Relaxed structures from a DFT study of EtCOOH adsorbed on bare NiAl(110)

They can include metastable forms and reference structures, such as a clean host or a free molecule. Learned potentials proposed many of the starting structures, and made any amorphous part.

A slab (Al32C3H6Ni32O2), relaxed in r2SCAN+rVV10 with the first 32 atoms held:
75
Lattice="11.4299 0 0 -5.7149 8.0822 0 0 0 27" pbc="T T F"
Al 1.429 0 5
Al 4.286 0 5
Al 7.144 0 5
Al 10.001 0 5
Ni 0 2.021 5
Ni 2.857 2.021 5
Ni 5.715 2.021 5
Ni 8.572 2.021 5
Al -1.429 4.041 5
Al 1.429 4.041 5
Al 4.286 4.041 5
Al 7.144 4.041 5
Ni -2.857 6.062 5
Ni 0 6.062 5
Ni 2.857 6.062 5
Ni 5.715 6.062 5
Ni 0 0 7.021
Ni 2.857 0 7.021
Ni 5.715 0 7.021
Ni 8.572 0 7.021
Al -1.429 2.021 7.021
Al 1.429 2.021 7.021
Al 4.286 2.021 7.021
Al 7.144 2.021 7.021
Ni -2.857 4.041 7.021
Ni 0 4.041 7.021
Ni 2.857 4.041 7.021
Ni 5.715 4.041 7.021
Al -4.286 6.062 7.021
Al -1.429 6.062 7.021
Al 1.429 6.062 7.021
Al 4.286 6.062 7.021
Al 4.287 0.002 9.04
Al 10.001 0.004 9.042
Ni 0.002 2.021 9.009
Ni 2.855 2.018 9.009
Ni 5.719 2.022 9.009
Ni 8.569 2.023 9.011
Al -1.429 4.039 9.043
Al 1.424 4.044 9.033
Al 4.284 4.037 9.041
Al 7.152 4.043 9.027
Ni -2.856 6.062 9.012
Ni -0.002 6.062 9.009
Ni 5.697 6.057 9.041
Al -4.283 8.079 9.033
Al 1.425 8.079 9.03
Ni 2.877 6.061 9.053
Ni 2.86 0.004 10.945
Ni 5.715 0.001 10.941
Ni 8.557 0 10.924
Ni -0.001 4.034 10.947
Ni 2.844 4.038 10.927
Ni 5.733 4.036 10.927
Ni 8.571 4.035 10.947
Ni -5.706 8.081 10.927
Al 1.429 2.019 11.137
Al 4.292 2.03 11.135
Al 7.139 2.018 11.14
Al 9.999 2.01 11.137
Al -4.274 6.06 11.113
Al -1.429 6.06 11.133
Al 1.41 6.06 11.122
Al 4.295 6.057 11.333
H 5.693 4.296 13.124
O 4.176 6.094 13.249
O 5.477 4.469 14.095
C 4.62 5.443 14.208
H 2.234 6.549 15.136
H 3.497 7.766 15.254
C 4.187 5.745 15.605
C 3.132 6.834 15.685
H 3.844 4.802 16.041
H 5.092 6.009 16.163
H 2.859 7.016 16.724

A slab (Al32C3H6Ni32O2), relaxed in r2SCAN+rVV10 with the first 32 atoms held:
75
Lattice="11.4299 0 0 -5.7149 8.0822 0 0 0 27" pbc="T T F"
Al 1.429 0 5
Al 4.286 0 5
Al 7.144 0 5
Al 10.001 0 5
Ni 0 2.021 5
Ni 2.857 2.021 5
Ni 5.715 2.021 5
Ni 8.572 2.021 5
Al -1.429 4.041 5
Al 1.429 4.041 5
Al 4.286 4.041 5
Al 7.144 4.041 5
Ni -2.857 6.062 5
Ni 0 6.062 5
Ni 2.857 6.062 5
Ni 5.715 6.062 5
Ni 0 0 7.021
Ni 2.857 0 7.021
Ni 5.715 0 7.021
Ni 8.572 0 7.021
Al -1.429 2.021 7.021
Al 1.429 2.021 7.021
Al 4.286 2.021 7.021
Al 7.144 2.021 7.021
Ni -2.857 4.041 7.021
Ni 0 4.041 7.021
Ni 2.857 4.041 7.021
Ni 5.715 4.041 7.021
Al -4.286 6.062 7.021
Al -1.429 6.062 7.021
Al 1.429 6.062 7.021
Al 4.286 6.062 7.021
Al 4.287 0.001 9.04
Al 10.001 0.003 9.042
Ni 0.001 2.02 9.009
Ni 2.855 2.017 9.009
Ni 5.719 2.022 9.009
Ni 8.569 2.023 9.011
Al -1.429 4.039 9.043
Al 1.423 4.043 9.032
Al 4.284 4.036 9.041
Al 7.152 4.043 9.027
Ni -2.856 6.061 9.012
Ni -0.003 6.061 9.009
Ni 5.697 6.057 9.041
Al -4.283 8.078 9.033
Al 1.425 8.079 9.03
Ni 2.877 6.061 9.054
Ni 2.86 0.003 10.945
Ni 5.715 0 10.941
Ni -0.001 4.034 10.948
Ni 2.843 4.037 10.926
Ni 5.733 4.036 10.927
Ni 8.571 4.034 10.948
Ni -5.707 8.08 10.928
Ni 2.843 8.081 10.924
Al 1.428 2.018 11.137
Al 4.291 2.03 11.134
Al 7.139 2.018 11.139
Al 9.999 2.009 11.137
Al -4.275 6.059 11.115
Al -1.429 6.059 11.133
Al 1.409 6.06 11.121
Al 4.295 6.056 11.334
H 5.697 4.295 13.125
O 4.16 6.076 13.25
O 5.46 4.449 14.094
C 4.586 5.407 14.205
H 2.159 6.462 15.085
H 3.403 7.689 15.279
C 4.104 5.666 15.595
C 3.035 6.741 15.671
H 3.756 4.707 15.99
H 4.986 5.92 16.192
H 2.725 6.889 16.705

A slab (Al32C3H6Ni32O2), relaxed in r2SCAN+rVV10 with the first 32 atoms held:
75
Lattice="11.4299 0 0 -5.7149 8.0822 0 0 0 27" pbc="T T F"
Al 1.429 0 5
Al 4.286 0 5
Al 7.144 0 5
Al 10.001 0 5
Ni 0 2.021 5
Ni 2.857 2.021 5
Ni 5.715 2.021 5
Ni 8.572 2.021 5
Al -1.429 4.041 5
Al 1.429 4.041 5
Al 4.286 4.041 5
Al 7.144 4.041 5
Ni -2.857 6.062 5
Ni 0 6.062 5
Ni 2.857 6.062 5
Ni 5.715 6.062 5
Ni 0 0 7.021
Ni 2.857 0 7.021
Ni 5.715 0 7.021
Ni 8.572 0 7.021
Al -1.429 2.021 7.021
Al 1.429 2.021 7.021
Al 4.286 2.021 7.021
Al 7.144 2.021 7.021
Ni -2.857 4.041 7.021
Ni 0 4.041 7.021
Ni 2.857 4.041 7.021
Ni 5.715 4.041 7.021
Al -4.286 6.062 7.021
Al -1.429 6.062 7.021
Al 1.429 6.062 7.021
Al 4.286 6.062 7.021
Al 4.305 0.006 9.01
Al 7.125 0.005 9.008
Ni 0.005 2.005 9.027
Ni 2.864 2.024 8.999
Ni 5.717 2.026 8.997
Ni 8.56 2.025 8.998
Al -1.426 4.042 9.017
Al 1.424 4.047 9.018
Al 4.28 4.046 9.03
Al 7.149 4.049 9.022
Ni -2.857 6.077 9.041
Ni -0.001 6.058 9.002
Al 1.425 -0.001 9.06
Al 10.008 0.002 9.077
Ni 2.864 6.08 9.054
Ni 5.708 6.072 9.144
Ni 2.952 0.038 10.898
Ni 5.712 0.022 10.936
Ni 8.458 0.03 10.898
Ni -2.834 4.046 10.914
Ni -0.004 4.039 10.927
Ni 2.823 4.037 10.918
Ni 5.725 4.043 10.891
Ni 0.022 0.12 11.062
Al 1.454 2.047 11.118
Al 9.972 2.045 11.098
Al 4.303 2.059 11.141
Al 7.132 2.059 11.148
Al -1.399 6.061 11.129
Al 1.387 6.059 11.129
Al 4.208 6.017 11.243
Al -4.219 6.059 11.2
O 4.557 6.562 12.926
C 5.59 7.424 12.873
O -4.523 6.475 12.994
H 6.646 5.743 13.579
H -1.172 1.975 13.675
C -0.011 0.188 14.127
H 0.932 0.737 14.106
H 9.293 0.59 14.22
C 10.239 1.117 14.355
H 5.757 7.558 14.962
H 10.268 1.523 15.368

A slab (Al32C3H6Ni32O2), relaxed in r2SCAN+rVV10 with the first 32 atoms held:
75
Lattice="11.4299 0 0 -5.7149 8.0822 0 0 0 27" pbc="T T F"
Al 1.429 0 5
Al 4.286 0 5
Al 7.144 0 5
Al 10.001 0 5
Ni 0 2.021 5
Ni 2.857 2.021 5
Ni 5.715 2.021 5
Ni 8.572 2.021 5
Al -1.429 4.041 5
Al 1.429 4.041 5
Al 4.286 4.041 5
Al 7.144 4.041 5
Ni -2.857 6.062 5
Ni 0 6.062 5
Ni 2.857 6.062 5
Ni 5.715 6.062 5
Ni 0 0 7.021
Ni 2.857 0 7.021
Ni 5.715 0 7.021
Ni 8.572 0 7.021
Al -1.429 2.021 7.021
Al 1.429 2.021 7.021
Al 4.286 2.021 7.021
Al 7.144 2.021 7.021
Ni -2.857 4.041 7.021
Ni 0 4.041 7.021
Ni 2.857 4.041 7.021
Ni 5.715 4.041 7.021
Al -4.286 6.062 7.021
Al -1.429 6.062 7.021
Al 1.429 6.062 7.021
Al 4.286 6.062 7.021
Al 1.425 0.004 9.031
Al 7.146 0.004 9.032
Al 10 0 9.04
Ni -0.002 2.021 9.009
Ni 5.697 2.026 9.041
Ni 8.573 2.022 9.012
Al -1.427 4.044 9.043
Al 1.424 4.04 9.032
Al 4.282 4.047 9.04
Al 7.152 4.039 9.028
Ni -2.859 6.06 9.009
Ni 0.003 6.062 9.011
Ni 2.854 6.066 9.011
Ni 5.718 6.061 9.007
Al -1.428 8.08 9.043
Ni 2.877 2.022 9.053
Ni 2.842 0 10.924
Ni 5.728 0.003 10.927
Ni 11.429 0 10.942
Ni -2.857 4.049 10.948
Ni -0.001 4.048 10.947
Ni 2.844 4.045 10.927
Ni 5.728 4.048 10.927
Ni 2.859 8.081 10.944
Al -1.428 2.023 11.134
Al 1.41 2.025 11.122
Al 7.155 2.023 11.115
Al -1.427 6.074 11.137
Al 1.428 6.064 11.141
Al 4.288 6.054 11.134
Al 7.14 6.064 11.137
Al 4.294 2.026 11.334
H 5.638 3.822 13.127
O 4.174 1.981 13.25
O 5.424 3.646 14.096
C 4.591 2.651 14.209
H 2.318 1.309 15.101
H 3.706 0.254 15.321
C 4.144 2.354 15.602
C 3.218 1.155 15.695
H 3.67 3.268 15.976
H 5.047 2.23 16.208
H 2.925 0.987 16.73

A slab (Al32C3H6Ni32O2), relaxed in rev-vdW-DF2 with the first 32 atoms held:
75
Lattice="11.5225 0 0 -5.7612 8.1476 0 0 0 27.2187" pbc="T T F"
Al 1.441 0 5.04
Al 4.321 0 5.04
Al 7.202 0 5.04
Al 10.082 0 5.04
Ni 0 2.037 5.04
Ni 2.88 2.037 5.04
Ni 5.761 2.037 5.04
Ni 8.641 2.037 5.04
Al -1.441 4.074 5.04
Al 1.441 4.074 5.04
Al 4.321 4.074 5.04
Al 7.202 4.074 5.04
Ni -2.88 6.111 5.04
Ni 0 6.111 5.04
Ni 2.88 6.111 5.04
Ni 5.761 6.111 5.04
Ni 0 0 7.078
Ni 2.88 0 7.078
Ni 5.761 0 7.078
Ni 8.641 0 7.078
Al -1.441 2.037 7.078
Al 1.441 2.037 7.078
Al 4.321 2.037 7.078
Al 7.202 2.037 7.078
Ni -2.88 4.074 7.078
Ni 0 4.074 7.078
Ni 2.88 4.074 7.078
Ni 5.761 4.074 7.078
Al -4.321 6.111 7.078
Al -1.441 6.111 7.078
Al 1.441 6.111 7.078
Al 4.321 6.111 7.078
Al 4.322 0.002 9.116
Al 10.082 0.002 9.117
Ni 0.001 2.036 9.078
Ni 2.878 2.035 9.079
Ni 5.764 2.04 9.078
Ni 8.64 2.039 9.081
Al -1.44 4.072 9.119
Al 1.435 4.076 9.109
Al 4.318 4.071 9.115
Al 7.211 4.075 9.103
Ni -2.879 6.111 9.082
Ni -0.002 6.11 9.079
Ni 2.898 6.11 9.12
Ni 5.746 6.106 9.108
Al -4.317 8.144 9.109
Al 1.435 8.145 9.105
Ni 0.007 -0.001 11.019
Ni 2.884 0.003 11.039
Ni 5.761 0 11.035
Ni 8.629 0.001 11.014
Ni -0.002 4.067 11.042
Ni 2.871 4.07 11.02
Ni 5.774 4.068 11.021
Ni 8.642 4.068 11.04
Al 1.44 2.035 11.236
Al 4.326 2.045 11.235
Al 7.197 2.035 11.237
Al 10.081 2.026 11.239
Al -4.311 6.109 11.213
Al -1.44 6.109 11.235
Al 1.426 6.109 11.224
Al 4.328 6.109 11.432
H 5.683 4.293 13.199
O 4.214 6.149 13.372
O 5.489 4.47 14.19
C 4.655 5.471 14.325
H 2.536 7.044 15.265
H 4.048 7.919 15.56
C 4.228 5.758 15.733
C 3.445 7.057 15.88
H 3.628 4.887 16.055
H 5.131 5.739 16.363
H 3.155 7.206 16.928

A slab (Al32C3H6Ni32O2), relaxed in vdW-DF2 with the first 32 atoms held:
75
Lattice="11.7522 0 0 -5.8761 8.3101 0 0 0 27.7614" pbc="T T F"
Al 1.469 0 5.141
Al 4.407 0 5.141
Al 7.346 0 5.141
Al 10.283 0 5.141
Ni 0 2.078 5.141
Ni 2.938 2.078 5.141
Ni 5.876 2.078 5.141
Ni 8.814 2.078 5.141
Al -1.469 4.155 5.141
Al 1.469 4.155 5.141
Al 4.407 4.155 5.141
Al 7.346 4.155 5.141
Ni -2.938 6.233 5.141
Ni 0 6.233 5.141
Ni 2.938 6.233 5.141
Ni 5.876 6.233 5.141
Ni 0 0 7.219
Ni 2.938 0 7.219
Ni 5.876 0 7.219
Ni 8.814 0 7.219
Al -1.469 2.078 7.219
Al 1.469 2.078 7.219
Al 4.407 2.078 7.219
Al 7.346 2.078 7.219
Ni -2.938 4.155 7.219
Ni 0 4.155 7.219
Ni 2.938 4.155 7.219
Ni 5.876 4.155 7.219
Al -4.407 6.233 7.219
Al -1.469 6.233 7.219
Al 1.469 6.233 7.219
Al 4.407 6.233 7.219
Ni 0.001 2.077 9.249
Ni 2.937 2.076 9.249
Ni 5.878 2.08 9.249
Al 4.408 0 9.31
Al 10.283 0.001 9.305
Ni 8.812 2.079 9.252
Al -1.47 4.153 9.313
Al 1.464 4.157 9.304
Al 4.407 4.153 9.308
Al 7.351 4.156 9.301
Ni -2.939 6.232 9.254
Ni -0.001 6.231 9.251
Ni 2.951 6.231 9.278
Ni 5.865 6.228 9.268
Al -4.405 8.308 9.305
Al 1.464 8.308 9.3
Ni 2.941 0.004 11.278
Ni -0.001 4.149 11.282
Ni 8.814 4.15 11.281
Ni 2.937 4.155 11.258
Ni 5.881 4.153 11.271
Ni 0 8.309 11.275
Ni 2.936 8.308 11.253
Ni 5.87 8.306 11.26
Al -4.402 6.233 11.44
Al 1.468 2.075 11.466
Al 4.411 2.083 11.466
Al 7.342 2.074 11.465
Al 10.282 2.069 11.474
Al -1.469 6.23 11.468
Al 1.459 6.231 11.453
Al 4.411 6.235 11.699
H 5.78 4.391 13.597
O 4.295 6.26 13.694
O 5.557 4.576 14.563
C 4.709 5.595 14.667
H 2.403 6.93 15.604
H 3.784 8.004 15.815
C 4.261 5.892 16.08
C 3.311 7.094 16.187
H 3.795 4.977 16.462
H 5.164 6.035 16.683
H 3.029 7.251 17.229
